Relaxed crystal structures

MgS2O7 (P-1), relaxed in HSE06:
{"group": "P-1", "cell": {"a": 4.941, "b": 6.94, "c": 8.36, "alpha": 92.06, "beta": 94.79, "gamma": 105.15}, "sites": [["Mg", "1a", 0, 0, 0], ["Mg", "1h", 0.5, 0.5, 0.5], ["S", "2i", -0.0112, 0.6386, 0.2654], ["S", "2i", 0.3747, 0.7528, 0.8087], ["O", "2i", 0.08, 0.7989, 0.1623], ["O", "2i", 0.1813, 0.3188, 0.6131], ["O", "2i", 0.174, 0.868, 0.8228], ["O", "2i", 0.2214, 0.5299, 0.8594], ["O", "2i", 0.2096, 0.552, 0.3238], ["O", "2i", 0.3873, 0.1922, 0.0724], ["O", "2i", 0.442, 0.7297, 0.6458]]}
